Relaxed structures from a DFT study of the intrinsic stacking fault on (111) in a random zinc-blende Cd0.917Zn0.083Te alloy

They can include metastable forms and reference structures, such as a clean host or a free molecule. Learned potentials proposed many of the starting structures, and made any amorphous part.

The alloy (Cd66Te72Zn6), relaxed in r2SCAN:
144
Lattice="13.8299 -7.9847 0 0 15.9694 0 -2.305 1.3308 22.6026" pbc="T T T"
Cd 4.632 2.668 0.431
Cd 6.892 -1.332 0.476
Cd 11.553 -1.285 0.5
Cd 0.003 2.655 0.474
Cd 9.239 2.679 0.45
Cd 6.886 6.637 0.514
Cd 11.56 6.613 0.471
Cd 2.31 6.715 0.523
Zn 0.012 10.646 0.478
Cd 4.549 10.623 0.513
Cd 9.209 10.646 0.487
Cd 2.281 14.587 0.508
Te -0.001 10.65 3.158
Te 9.211 -5.308 3.325
Te 6.912 -1.353 3.313
Te 11.57 -1.302 3.338
Te 0.022 2.67 3.312
Te 4.624 2.654 3.279
Te 9.194 2.699 3.292
Te 11.496 6.672 3.309
Te 2.308 14.586 3.343
Te 2.427 6.718 3.368
Te 6.761 6.733 3.366
Te 4.602 10.499 3.358
Cd 9.221 0.019 4.232
Cd 11.546 3.99 4.214
Cd 9.159 7.984 4.248
Cd 11.534 -3.984 4.255
Cd 4.609 -0.004 4.257
Cd 2.338 4.014 4.253
Cd 6.89 4.04 4.263
Cd 0.069 8.028 4.257
Zn 4.579 7.995 4.281
Cd 2.302 11.896 4.261
Cd 6.871 11.948 4.274
Cd 0 15.964 4.253
Te 4.489 8.049 6.965
Te 11.539 -3.968 7.086
Te 4.604 -0.025 7.091
Te 9.247 0.02 7.066
Te 2.31 3.967 7.09
Te 6.911 4.017 7.091
Te 11.555 3.999 7.057
Te 9.189 8 7.082
Te 0.127 8.052 7.104
Te 2.297 11.823 7.106
Te 6.874 11.998 7.108
Te 0 15.947 7.085
Cd 11.521 -6.647 8.016
Cd 9.21 -2.65 8.011
Cd 6.918 1.333 8.014
Cd 11.577 1.333 8.012
Cd 9.246 5.328 8.024
Cd 0.028 5.358 8.024
Cd 4.592 5.389 7.979
Zn 2.327 9.295 7.958
Cd 6.836 9.305 7.983
Cd 0.045 13.279 8.047
Cd 2.302 1.302 8.066
Cd 4.536 13.284 8.081
Te 2.326 9.293 10.638
Te 11.529 -6.643 10.849
Te 9.182 -2.649 10.843
Te 6.925 1.335 10.844
Te 11.547 1.34 10.843
Te 4.618 5.314 10.815
Te 6.875 9.324 10.821
Te 2.307 1.193 10.906
Te 0.004 5.278 10.863
Te 9.279 5.343 10.863
Te 0.131 13.376 10.886
Te 4.453 13.382 10.929
Cd 2.309 6.673 11.737
Cd 0.069 10.656 11.705
Zn 2.276 -1.314 11.823
Cd 6.855 -1.334 11.792
Cd 11.52 -1.34 11.776
Cd 0.03 2.609 11.847
Cd 4.593 2.641 11.773
Cd 9.231 2.671 11.802
Cd 6.929 6.651 11.772
Cd 11.602 6.67 11.82
Cd 9.199 10.644 11.768
Cd 4.554 10.661 11.759
Te 2.182 -1.26 14.507
Te 0.016 10.635 14.545
Te 11.516 -1.36 14.607
Te 6.889 -1.329 14.623
Te 4.618 2.674 14.607
Te 9.222 2.686 14.636
Te 2.299 6.642 14.577
Te 6.946 6.665 14.605
Te 4.571 10.631 14.601
Te 9.214 10.643 14.603
Te 0.027 2.531 14.691
Te 11.664 6.731 14.658
Zn 0.033 -0.01 15.521
Cd 4.539 -0.01 15.504
Cd 11.566 4.023 15.51
Cd -0.008 7.982 15.529
Cd 2.278 12.043 15.505
Cd 6.891 11.961 15.545
Cd 11.548 -4.035 15.552
Cd 9.218 0.003 15.562
Cd 2.309 3.985 15.584
Cd 6.907 4.015 15.602
Cd 4.61 7.955 15.568
Cd 9.272 7.978 15.556
Te 0.044 -0.015 18.205
Te 4.6 -0.015 18.341
Te 11.508 4.001 18.343
Te 2.294 11.971 18.343
Te 11.559 -3.985 18.384
Te 9.211 0.02 18.396
Te 2.433 4.07 18.428
Te 6.798 4.072 18.444
Te 4.614 7.838 18.409
Te -0.02 7.996 18.36
Te 9.229 7.972 18.388
Te 6.907 11.939 18.382
Cd 11.582 -6.68 19.258
Cd 9.219 -2.669 19.317
Cd 2.304 1.353 19.272
Cd 6.881 1.363 19.305
Cd 0.051 5.337 19.328
Zn 4.612 5.331 19.333
Cd 9.201 5.305 19.348
Cd 2.325 9.287 19.266
Cd 6.891 9.266 19.338
Cd -0.015 13.318 19.312
Cd 4.6 13.295 19.321
Cd 11.524 1.36 19.359
Te 4.631 5.333 22.016
Te 11.544 -6.662 22.106
Te 2.264 1.309 22.116
Te 6.906 1.326 22.144
Te 2.311 9.316 22.103
Te 9.218 -2.635 22.156
Te 11.539 1.471 22.204
Te 9.348 5.244 22.19
Te -0.003 5.37 22.164
Te 6.918 9.285 22.176
Te -0.116 13.237 22.168
Te 4.564 13.289 22.157

The alloy (Cd66Te72Zn6), relaxed in r2SCAN:
144
Lattice="13.8299 -7.9847 0 0 15.9694 0 0 -2.6616 22.6026" pbc="T T T"
Cd 9.208 -5.33 0.491
Cd 2.307 -1.319 0.494
Cd 6.902 -1.324 0.468
Cd 11.569 -1.327 0.489
Cd 0.037 2.693 0.486
Cd 4.635 2.721 0.481
Cd 9.165 2.689 0.512
Cd 6.862 6.596 0.488
Zn 2.313 6.654 0.487
Cd 11.533 6.656 0.468
Cd 0.032 10.609 0.473
Cd 4.577 10.599 0.489
Te 2.3 6.655 3.165
Te 9.219 -5.347 3.326
Te 2.328 -1.318 3.324
Te 6.914 -1.34 3.308
Te 11.509 -1.301 3.324
Te 0.049 2.683 3.327
Te 4.742 2.727 3.335
Te 13.799 2.679 3.312
Te 6.907 6.498 3.338
Te 11.522 6.671 3.31
Te 4.608 10.593 3.332
Te 9.059 2.756 3.364
Cd 11.535 -3.986 4.243
Cd 9.194 0.056 4.248
Cd 2.381 4.025 4.242
Cd 11.463 3.999 4.243
Cd 4.61 7.904 4.248
Cd 0.029 7.986 4.232
Cd 6.907 -4.005 4.263
Cd 0.006 0.009 4.261
Cd 4.635 0.037 4.265
Zn 6.879 4.005 4.285
Cd 9.175 7.946 4.263
Cd 2.304 11.969 4.253
Te 6.79 4.057 6.966
Te 6.91 -4.02 7.095
Te 11.555 -3.978 7.075
Te 0.012 0.021 7.09
Te 4.612 -0.021 7.099
Te 9.218 0.027 7.081
Te 11.493 4.006 7.078
Te 2.433 4.056 7.092
Te 4.604 7.831 7.096
Te 0.034 7.993 7.072
Te 9.178 8 7.099
Te 2.306 11.953 7.085
Cd 11.509 -6.649 8.014
Cd 9.225 -2.655 8.008
Cd 11.549 1.337 8.028
Cd 2.328 1.369 8.027
Cd 6.901 1.396 7.977
Cd 0.057 5.322 8.011
Zn 4.627 5.305 7.953
Cd 9.141 5.31 7.98
Cd 13.825 5.325 8.017
Cd 4.607 -2.69 8.065
Cd 2.358 9.287 8.05
Cd 6.843 9.287 8.08
Te 4.625 5.307 10.634
Te 11.482 -6.641 10.845
Te 9.23 -2.652 10.841
Te 6.925 1.323 10.813
Te 0.024 5.333 10.843
Te 9.18 5.334 10.818
Te 0 13.314 10.849
Te 4.608 -2.801 10.905
Te 2.304 1.291 10.864
Te 11.58 1.354 10.867
Te 2.437 9.387 10.89
Te 6.757 9.391 10.928
Cd 4.616 2.683 11.725
Cd 2.371 6.668 11.712
Cd 9.157 -5.32 11.79
Cd 13.819 -5.33 11.779
Cd 2.331 -1.382 11.837
Cd 6.894 -1.351 11.767
Cd 11.538 -1.319 11.801
Cd 9.231 2.665 11.777
Cd 6.857 6.669 11.752
Cd 11.504 6.653 11.769
Cd 0.076 10.659 11.828
Zn 4.582 10.663 11.831
Te 4.49 10.708 14.516
Te 13.819 -5.351 14.61
Te 9.192 -5.32 14.622
Te 6.916 -1.323 14.6
Te 11.534 -1.308 14.636
Te 4.613 2.646 14.564
Te 9.248 2.677 14.61
Te 2.317 6.647 14.552
Te 6.881 6.636 14.594
Te 11.528 6.653 14.603
Te 2.328 -1.463 14.68
Te 0.142 10.713 14.668
Cd 6.843 -4.003 15.512
Cd 2.308 3.986 15.507
Cd 0.038 8.009 15.547
Cd 4.59 8.036 15.513
Cd 9.2 7.969 15.535
Zn 2.34 11.97 15.516
Cd 11.519 -3.99 15.566
Cd 0.03 -0.039 15.561
Cd 4.606 -0.008 15.573
Cd 9.209 0.017 15.579
Cd 6.909 3.968 15.579
Cd 11.581 3.987 15.552
Te 2.352 11.982 18.196
Te 2.302 3.998 18.335
Te 6.904 -4.002 18.351
Te 11.506 -3.971 18.401
Te 0.048 0.019 18.395
Te 13.806 0 18.385
Te 4.721 0.084 18.416
Te 9.091 0.073 18.417
Te 6.903 3.856 18.42
Te 11.537 3.989 18.383
Te 4.613 7.949 18.353
Te 9.216 7.948 18.371
Cd 11.526 -6.662 19.311
Cd 4.611 -2.625 19.279
Cd 9.182 -2.619 19.324
Zn 6.91 1.333 19.295
Cd 11.474 1.322 19.335
Cd 0.016 5.316 19.349
Cd 4.612 5.277 19.343
Cd 9.195 5.275 19.327
Cd 2.312 9.339 19.266
Cd 6.911 9.302 19.312
Cd 0.057 13.29 19.265
Cd 2.362 1.364 19.36
Te 6.916 1.327 21.971
Te 4.596 -2.62 22.125
Te 2.31 9.332 22.112
Te 6.886 9.298 22.148
Te 0.015 13.329 22.113
Te 11.524 -6.661 22.15
Te 9.238 -2.651 22.165
Te 11.524 1.301 22.172
Te 2.324 1.472 22.205
Te 0.131 5.247 22.192
Te 4.496 5.242 22.192
Te 9.178 5.3 22.165

The alloy (Cd66Te72Zn6), relaxed in r2SCAN:
144
Lattice="13.8299 -7.9847 0 0 15.9694 0 2.305 1.3308 22.6029" pbc="T T T"
Cd 4.634 2.676 0.439
Cd 9.192 2.676 0.443
Cd 13.828 -5.34 0.47
Cd 6.876 -1.378 0.491
Cd 11.51 -1.339 0.489
Cd 2.343 6.707 0.497
Cd 6.917 6.678 0.492
Cd 11.512 6.67 0.534
Zn 4.611 10.647 0.475
Cd 9.166 10.615 0.525
Cd 0.061 10.655 0.478
Cd 2.327 14.598 0.492
Te 4.601 10.646 3.156
Te 13.824 -5.313 3.312
Te 6.912 -1.383 3.332
Te 11.523 -1.352 3.325
Te 4.643 2.677 3.283
Te 9.211 2.659 3.288
Te 13.816 2.693 3.316
Te 2.352 6.68 3.335
Te 7.035 6.708 3.343
Te 2.274 14.653 3.323
Te 11.377 6.745 3.383
Te 9.212 10.499 3.367
Cd 4.612 0.005 4.241
Cd 13.838 0.012 4.244
Cd 2.321 3.994 4.238
Cd 11.495 4.04 4.244
Cd 4.682 8.02 4.248
Cd 2.332 11.971 4.237
Cd 11.488 -4.025 4.274
Cd 9.211 -0.005 4.253
Cd 6.935 4.021 4.274
Zn 9.182 7.992 4.278
Cd 13.774 7.991 4.264
Cd 6.905 11.898 4.253
Te 9.092 8.046 6.963
Te 11.488 -3.975 7.108
Te 4.611 -0.019 7.076
Te 9.215 -0.024 7.088
Te 13.859 0.017 7.076
Te 2.322 4.013 7.073
Te 6.916 3.969 7.104
Te 11.52 4.016 7.078
Te 13.801 8 7.094
Te 4.736 8.051 7.098
Te 6.906 11.824 7.099
Te 2.337 11.984 7.076
Cd 13.826 -2.656 8.011
Cd 2.306 1.339 8.018
Cd 11.529 1.336 8.011
Cd 13.849 5.325 8.028
Cd 4.63 5.361 8.027
Cd 9.205 5.387 7.978
Cd 2.36 9.315 8.018
Zn 6.932 9.296 7.955
Cd 11.441 9.301 7.979
Cd 4.66 13.285 8.047
Cd 9.147 -2.687 8.073
Cd 6.912 1.299 8.066
Te 6.928 9.295 10.635
Te 13.794 -2.647 10.843
Te 2.307 1.34 10.85
Te 11.536 1.34 10.843
Te 9.225 5.311 10.815
Te 2.324 9.323 10.849
Te 11.483 9.322 10.817
Te 9.059 -2.587 10.922
Te 6.913 1.193 10.906
Te 4.607 5.279 10.865
Te 13.882 5.343 10.868
Te 4.741 13.376 10.886
Cd 6.916 6.673 11.73
Cd 4.672 10.657 11.711
Cd 9.161 10.659 11.747
Cd 13.805 -5.324 11.762
Zn 6.885 -1.312 11.824
Cd 11.461 -1.332 11.777
Cd 4.636 2.609 11.847
Cd 9.2 2.638 11.773
Cd 13.841 2.673 11.812
Cd 2.299 6.646 11.79
Cd 11.531 6.652 11.778
Cd 2.38 14.65 11.818
Te 6.793 -1.259 14.508
Te 13.825 -5.318 14.596
Te 11.498 -1.325 14.608
Te 9.23 2.666 14.607
Te 13.842 2.691 14.649
Te 2.307 6.629 14.623
Te 6.913 6.639 14.57
Te 11.551 6.667 14.611
Te 4.62 10.637 14.552
Te 9.188 10.626 14.588
Te 4.636 2.532 14.691
Te 2.45 14.711 14.657
Cd 11.498 -4 15.533
Zn 4.643 -0.007 15.524
Cd 9.15 -0.017 15.512
Cd 4.621 7.985 15.542
Cd 13.888 7.983 15.531
Cd 2.351 12.014 15.549
Cd 6.896 12.036 15.483
Cd 13.825 0 15.554
Cd 2.328 3.95 15.56
Cd 6.921 3.983 15.577
Cd 11.516 4.013 15.599
Cd 9.212 7.959 15.577
Te 4.65 -0.007 18.208
Te 6.92 11.958 18.319
Te 11.504 -4.017 18.369
Te 9.207 -0.032 18.35
Te 13.804 0.01 18.386
Te 2.333 3.998 18.393
Te 7.042 4.07 18.419
Te 11.398 4.068 18.44
Te 9.204 7.847 18.419
Te 4.622 8.001 18.374
Te 13.846 7.982 18.358
Te 2.295 11.999 18.386
Cd 13.817 -2.675 19.323
Cd 2.354 1.304 19.279
Cd 6.918 1.355 19.266
Cd 11.482 1.36 19.309
Cd 4.661 5.333 19.322
Zn 9.217 5.334 19.328
Cd 13.788 5.328 19.335
Cd 2.301 9.323 19.315
Cd 6.942 9.312 19.345
Cd 11.505 9.27 19.282
Cd 4.64 13.323 19.304
Cd 9.197 -2.688 19.352
Te 9.215 5.366 22.009
Te 2.323 1.294 22.13
Te 6.906 1.33 22.11
Te 11.49 1.311 22.148
Te 11.531 9.308 22.115
Te 13.788 -2.686 22.162
Te 13.855 5.33 22.172
Te 4.612 5.357 22.157
Te 2.302 9.312 22.152
Te 6.937 9.457 22.192
Te 4.746 13.245 22.157
Te 9.105 13.226 22.197

The alloy (Cd66Te72Zn6), relaxed in r2SCAN:
144
Lattice="13.8299 -7.9847 0 0 15.9694 0 0 -2.6616 22.6015" pbc="T T T"
Cd 11.542 -6.674 0.46
Cd 4.59 -2.698 0.466
Cd 9.226 -2.656 0.482
Cd 2.31 1.32 0.477
Cd 11.566 1.332 0.473
Cd 6.897 1.383 0.479
Cd 4.629 5.343 0.453
Cd 9.154 5.296 0.498
Cd 0.037 5.366 0.495
Zn 2.313 9.317 0.47
Cd 6.865 9.316 0.479
Cd 0.023 13.263 0.474
Te 2.341 9.298 3.156
Te 11.494 -6.68 3.303
Te 4.611 -2.629 3.302
Te 9.212 -2.629 3.319
Te 2.299 1.338 3.313
Te 11.538 1.325 3.307
Te 6.903 1.499 3.339
Te 0.044 5.314 3.333
Te 4.736 5.255 3.301
Te 13.801 5.31 3.31
Te 6.895 9.32 3.314
Te 9.065 5.243 3.352
Cd 11.528 -3.995 4.237
Cd 9.188 0.057 4.244
Cd 11.463 3.993 4.243
Cd 4.605 7.935 4.24
Cd 0.047 8.005 4.232
Cd 2.307 11.947 4.205
Cd 13.821 -7.986 4.256
Cd 6.906 -3.983 4.261
Cd 4.633 0.043 4.258
Cd 2.381 4.002 4.277
Zn 6.879 4.009 4.274
Cd 9.178 7.942 4.259
Te 6.784 4.06 6.962
Te 2.309 11.938 7.047
Te 6.914 -4.021 7.097
Te 11.557 -3.977 7.074
Te 0.016 0.019 7.09
Te 4.615 -0.029 7.098
Te 9.213 0.031 7.083
Te 2.435 4.046 7.124
Te 11.489 4.013 7.081
Te 4.601 7.837 7.093
Te 0.03 8.008 7.076
Te 9.184 8.003 7.1
Cd 11.517 -6.648 8.018
Cd 9.228 -2.653 8.008
Cd 11.54 1.345 8.031
Cd 2.333 1.354 8.043
Cd 6.895 1.399 7.98
Cd 0.056 5.333 8.007
Zn 4.628 5.31 7.959
Cd 9.134 5.314 7.981
Cd 0.007 13.301 8.001
Cd 4.6 -2.701 8.052
Cd 2.358 9.29 8.06
Cd 6.845 9.284 8.078
Te 4.628 5.309 10.639
Te 11.487 -6.64 10.847
Te 9.233 -2.654 10.839
Te 6.92 1.325 10.814
Te 0.021 5.335 10.841
Te 9.177 5.332 10.817
Te 0.007 13.31 10.835
Te 4.605 -2.804 10.894
Te 2.305 1.283 10.878
Te 11.576 1.354 10.871
Te 2.437 9.385 10.894
Te 6.76 9.39 10.927
Cd 4.613 2.686 11.733
Cd 2.369 6.664 11.713
Cd 9.16 -5.322 11.79
Cd 13.822 -5.326 11.783
Cd 2.332 -1.392 11.846
Cd 6.892 -1.354 11.753
Cd 11.537 -1.32 11.806
Cd 9.226 2.663 11.781
Cd 11.507 6.647 11.751
Cd 6.859 6.67 11.76
Cd 0.074 10.66 11.825
Zn 4.583 10.664 11.826
Te 4.491 10.715 14.51
Te 9.199 -5.316 14.622
Te 13.822 -5.346 14.616
Te 6.92 -1.321 14.586
Te 11.532 -1.304 14.641
Te 4.609 2.652 14.573
Te 9.241 2.681 14.614
Te 2.316 6.648 14.554
Te 6.882 6.64 14.6
Te 11.524 6.653 14.586
Te 2.329 -1.469 14.689
Te 0.141 10.721 14.664
Cd 6.848 -3.998 15.501
Cd 0.024 -0.042 15.547
Cd 2.306 3.991 15.528
Cd 11.577 3.992 15.542
Cd 0.039 8.018 15.538
Cd 4.588 8.045 15.503
Cd 9.205 7.972 15.536
Zn 2.341 11.962 15.529
Cd 11.523 -3.985 15.577
Cd 4.612 -0.01 15.565
Cd 9.206 0.021 15.582
Cd 6.905 3.973 15.59
Te 2.355 11.956 18.215
Te 6.909 -4.001 18.336
Te 4.614 7.966 18.34
Te 11.514 -3.967 18.413
Te 0.031 0 18.378
Te 13.804 0.014 18.374
Te 4.732 0.069 18.406
Te 9.086 0.073 18.421
Te 6.894 3.861 18.434
Te 2.299 3.997 18.358
Te 11.532 3.993 18.371
Te 9.226 7.946 18.372
Cd 11.529 -6.66 19.318
Cd 4.614 -2.636 19.276
Cd 9.18 -2.622 19.319
Cd 2.356 1.332 19.307
Zn 6.906 1.335 19.3
Cd 11.471 1.329 19.318
Cd 4.61 5.304 19.335
Cd 9.195 5.272 19.328
Cd 2.31 9.314 19.307
Cd 6.919 9.305 19.291
Cd 0.058 13.277 19.257
Cd 0.015 5.341 19.35
Te 6.889 1.343 21.97
Te 4.611 -2.684 22.117
Te 2.317 1.329 22.138
Te 6.922 9.316 22.121
Te 0.024 13.268 22.1
Te 11.556 -6.641 22.153
Te 9.221 -2.64 22.155
Te 11.498 1.342 22.15
Te 9.192 5.314 22.161
Te 0.127 5.398 22.189
Te 4.488 5.387 22.177
Te 2.308 9.176 22.158

The alloy (Cd66Te72Zn6), relaxed in r2SCAN:
144
Lattice="13.8299 -7.9847 0 0 15.9694 0 2.305 1.3308 22.6033" pbc="T T T"
Cd 6.901 1.352 0.417
Cd 4.613 5.359 0.443
Cd 9.224 -2.668 0.476
Cd 13.852 -2.624 0.485
Cd 2.299 1.316 0.473
Cd 11.563 1.333 0.484
Cd 9.178 5.34 0.495
Cd 13.854 5.28 0.466
Zn 2.318 9.326 0.477
Cd 6.889 9.306 0.489
Cd 11.514 9.286 0.514
Cd 4.59 13.261 0.476
Te 2.347 9.311 3.162
Te 9.202 -2.658 3.312
Te 13.796 -2.678 3.32
Te 2.274 1.319 3.309
Te 6.913 1.374 3.265
Te 11.517 1.361 3.32
Te 4.616 5.331 3.287
Te 13.844 5.319 3.301
Te 9.205 5.475 3.349
Te 7.032 9.249 3.328
Te 4.644 13.287 3.314
Te 11.383 9.238 3.367
Cd 4.618 0.007 4.231
Cd 9.2 0.013 4.247
Cd 13.863 0.023 4.201
Cd 2.304 3.997 4.237
Cd 11.499 4.046 4.242
Cd 4.649 8.003 4.24
Cd 2.322 11.949 4.233
Cd 11.482 -4.031 4.272
Cd 6.934 4.03 4.267
Zn 9.186 7.992 4.268
Cd 13.775 7.983 4.259
Cd 6.936 11.919 4.287
Te 13.874 0.025 7.043
Te 9.09 8.05 6.959
Te 11.492 -3.972 7.111
Te 4.616 -0.026 7.069
Te 9.217 -0.026 7.087
Te 2.324 4.014 7.076
Te 6.916 3.963 7.103
Te 11.517 4.025 7.081
Te 4.727 8.044 7.096
Te 13.8 8.002 7.094
Te 6.918 11.826 7.129
Te 2.324 11.981 7.077
Cd 13.83 -2.644 8
Cd 2.312 1.337 8.01
Cd 11.539 1.337 7.99
Cd 13.844 5.33 8.037
Cd 4.634 5.357 8.034
Cd 9.198 5.391 7.979
Cd 2.36 9.315 8.028
Zn 6.926 9.289 7.955
Cd 11.44 9.304 7.982
Cd 4.654 13.278 8.043
Cd 9.16 -2.682 8.092
Cd 6.914 1.295 8.068
Te 6.927 9.291 10.637
Te 13.795 -2.642 10.833
Te 2.312 1.338 10.843
Te 11.54 1.338 10.825
Te 9.226 5.316 10.814
Te 11.481 9.325 10.818
Te 9.067 -2.584 10.938
Te 6.915 1.19 10.906
Te 4.61 5.277 10.871
Te 13.882 5.346 10.876
Te 2.326 9.324 10.856
Te 4.74 13.376 10.884
Cd 13.81 -5.322 11.747
Cd 6.917 6.672 11.739
Cd 4.676 10.659 11.714
Zn 6.884 -1.315 11.827
Cd 11.471 -1.325 11.787
Cd 4.639 2.605 11.849
Cd 9.206 2.638 11.757
Cd 13.837 2.672 11.81
Cd 2.299 6.644 11.787
Cd 11.53 6.656 11.782
Cd 9.158 10.658 11.753
Cd 2.382 14.652 11.822
Te 6.791 -1.264 14.512
Te 13.827 -5.324 14.581
Te 11.506 -1.32 14.618
Te 9.226 2.669 14.59
Te 13.832 2.685 14.646
Te 2.3 6.625 14.619
Te 6.91 6.638 14.578
Te 11.543 6.671 14.615
Te 4.619 10.636 14.554
Te 9.183 10.626 14.595
Te 4.636 2.524 14.693
Te 2.446 14.708 14.66
Cd 11.505 -4.003 15.52
Zn 4.641 -0.015 15.53
Cd 9.15 -0.011 15.499
Cd 2.327 3.944 15.548
Cd 4.61 7.982 15.535
Cd 13.883 7.982 15.533
Cd 2.341 12.007 15.539
Cd 6.892 12.034 15.499
Cd 13.832 0.002 15.579
Cd 6.921 3.979 15.578
Cd 11.508 4.013 15.591
Cd 9.206 7.96 15.59
Te 4.649 -0.017 18.216
Te 9.215 -0.008 18.336
Te 6.919 11.964 18.336
Te 11.528 -4.019 18.355
Te 13.832 0.018 18.414
Te 2.337 3.993 18.379
Te 7.045 4.065 18.421
Te 11.39 4.069 18.43
Te 9.197 7.853 18.435
Te 4.609 7.994 18.366
Te 13.843 7.982 18.361
Te 2.28 11.991 18.376
Cd 9.223 -2.671 19.295
Cd 13.834 -2.676 19.323
Cd 2.354 1.305 19.272
Cd 6.913 1.352 19.268
Cd 11.497 1.365 19.302
Cd 4.662 5.326 19.308
Zn 9.216 5.335 19.329
Cd 13.777 5.322 19.321
Cd 6.92 9.307 19.339
Cd 11.504 9.274 19.286
Cd 4.616 13.309 19.304
Cd 2.324 9.336 19.361
Te 9.205 5.348 22.005
Te 9.224 -2.672 22.125
Te 2.304 1.299 22.117
Te 6.898 1.293 22.108
Te 11.545 1.336 22.135
Te 4.614 5.319 22.137
Te 11.502 9.322 22.114
Te 13.854 -2.671 22.159
Te 13.803 5.334 22.153
Te 2.434 9.393 22.202
Te 6.802 9.398 22.181
Te 4.613 13.171 22.154

The alloy (Cd66Te72Zn6), relaxed in r2SCAN:
144
Lattice="13.8299 -7.9847 0 0 15.9694 0 -2.305 1.3308 22.6007" pbc="T T T"
Cd 6.9 1.354 0.425
Cd 9.187 5.308 0.431
Cd 9.227 -2.666 0.482
Cd 2.31 1.316 0.468
Cd 11.579 1.329 0.496
Cd 0.035 5.368 0.488
Cd 4.611 5.382 0.491
Zn 2.337 9.307 0.483
Cd 6.845 9.308 0.533
Cd 11.544 9.299 0.458
Cd 0.035 13.255 0.481
Cd 4.586 13.261 0.47
Te 2.425 9.25 3.178
Te 9.183 -2.683 3.319
Te 11.565 1.316 3.333
Te 2.307 1.361 3.303
Te 6.9 1.375 3.275
Te -0.003 5.334 3.324
Te 9.221 5.31 3.274
Te 4.612 5.481 3.346
Te 11.5 9.299 3.301
Te 0.036 13.282 3.319
Te 4.589 13.313 3.306
Te 6.772 9.246 3.378
Cd 0.003 -0.002 4.245
Cd 9.207 0.009 4.226
Zn 4.556 8.01 4.224
Cd 9.169 7.971 4.24
Cd 11.514 -3.997 4.252
Cd 4.61 0.012 4.25
Cd 2.334 4.034 4.254
Cd 6.893 4.041 4.258
Cd 11.532 3.996 4.258
Cd 0.094 8.009 4.255
Cd 2.329 11.888 4.254
Cd 6.867 11.946 4.273
Te 4.464 8.058 6.926
Te 6.878 -3.972 7.111
Te 11.538 -3.971 7.088
Te 4.609 -0.028 7.089
Te 9.244 0.02 7.065
Te 2.309 3.965 7.095
Te 6.905 4.022 7.09
Te 11.538 4.012 7.098
Te 0.133 8.046 7.106
Te 9.184 8.002 7.079
Te 2.306 11.819 7.103
Te 0.001 15.945 7.08
Cd 11.521 -6.651 8.015
Cd 9.212 -2.649 8.015
Cd 6.918 1.338 8.014
Cd 11.578 1.331 8.006
Cd 9.225 5.341 8.05
Cd 0.028 5.354 8.03
Cd 4.586 5.404 7.966
Zn 2.323 9.296 7.966
Cd 6.818 9.298 7.962
Cd 0.053 13.278 8.044
Cd 2.305 1.299 8.062
Cd 4.541 13.282 8.085
Te 2.322 9.296 10.642
Te 11.526 -6.647 10.846
Te 9.18 -2.646 10.844
Te 6.925 1.34 10.843
Te 11.544 1.338 10.841
Te 4.614 5.321 10.804
Te 6.868 9.322 10.804
Te 2.303 1.193 10.902
Te -0.001 5.277 10.868
Te 9.267 5.349 10.884
Te 0.132 13.377 10.885
Te 4.454 13.384 10.932
Cd 2.307 6.673 11.735
Cd 0.063 10.658 11.707
Zn 2.276 -1.312 11.826
Cd 6.855 -1.328 11.792
Cd 11.517 -1.338 11.783
Cd 0.027 2.605 11.845
Cd 4.588 2.647 11.759
Cd 9.232 2.671 11.808
Cd 6.914 6.66 11.785
Cd 11.603 6.667 11.823
Cd 9.192 10.642 11.751
Cd 4.555 10.661 11.755
Te 2.186 -1.262 14.509
Te 0.015 10.635 14.548
Te 11.519 -1.36 14.615
Te 6.897 -1.324 14.623
Te 4.617 2.67 14.592
Te 9.224 2.688 14.644
Te 2.305 6.64 14.575
Te 6.936 6.67 14.617
Te 4.579 10.627 14.596
Te 9.218 10.644 14.586
Te 0.027 2.522 14.689
Te 11.665 6.726 14.662
Cd 11.55 -4.04 15.55
Zn 0.034 -0.017 15.526
Cd 4.544 -0.01 15.505
Cd 11.568 4.021 15.528
Cd 0.001 7.979 15.526
Cd 9.272 7.984 15.545
Cd 2.286 12.037 15.494
Cd 6.898 11.964 15.531
Cd 9.224 0.006 15.574
Cd 2.309 3.98 15.572
Cd 6.898 4.013 15.595
Cd 4.601 7.961 15.592
Te 0.042 -0.025 18.211
Te 4.608 -0.011 18.342
Te 2.311 11.966 18.331
Te 11.56 -3.992 18.382
Te 9.22 0.028 18.41
Te 11.505 4.005 18.364
Te 2.427 4.063 18.413
Te 6.773 4.071 18.435
Te 4.592 7.852 18.435
Te -0.007 7.989 18.356
Te 9.219 7.99 18.375
Te 6.918 11.949 18.366
Cd 11.579 -6.686 19.259
Cd 9.227 -2.665 19.311
Cd 2.303 1.351 19.261
Cd 6.885 1.369 19.312
Cd 0.053 5.328 19.317
Zn 4.591 5.333 19.328
Cd 9.173 5.318 19.302
Cd 2.307 9.303 19.309
Cd 6.882 9.281 19.328
Cd 0.006 13.303 19.308
Cd 4.612 13.296 19.306
Cd 11.546 1.355 19.36
Te 4.568 5.346 22.003
Te 9.253 -2.65 22.144
Te 2.295 1.292 22.099
Te 6.94 1.342 22.148
Te 0.02 5.326 22.149
Te 9.219 5.32 22.133
Te 11.547 9.267 22.103
Te 2.19 9.389 22.149
Te 4.615 13.292 22.139
Te 6.874 9.334 22.16
Te -2.164 9.395 22.199
Te 0.007 13.154 22.158
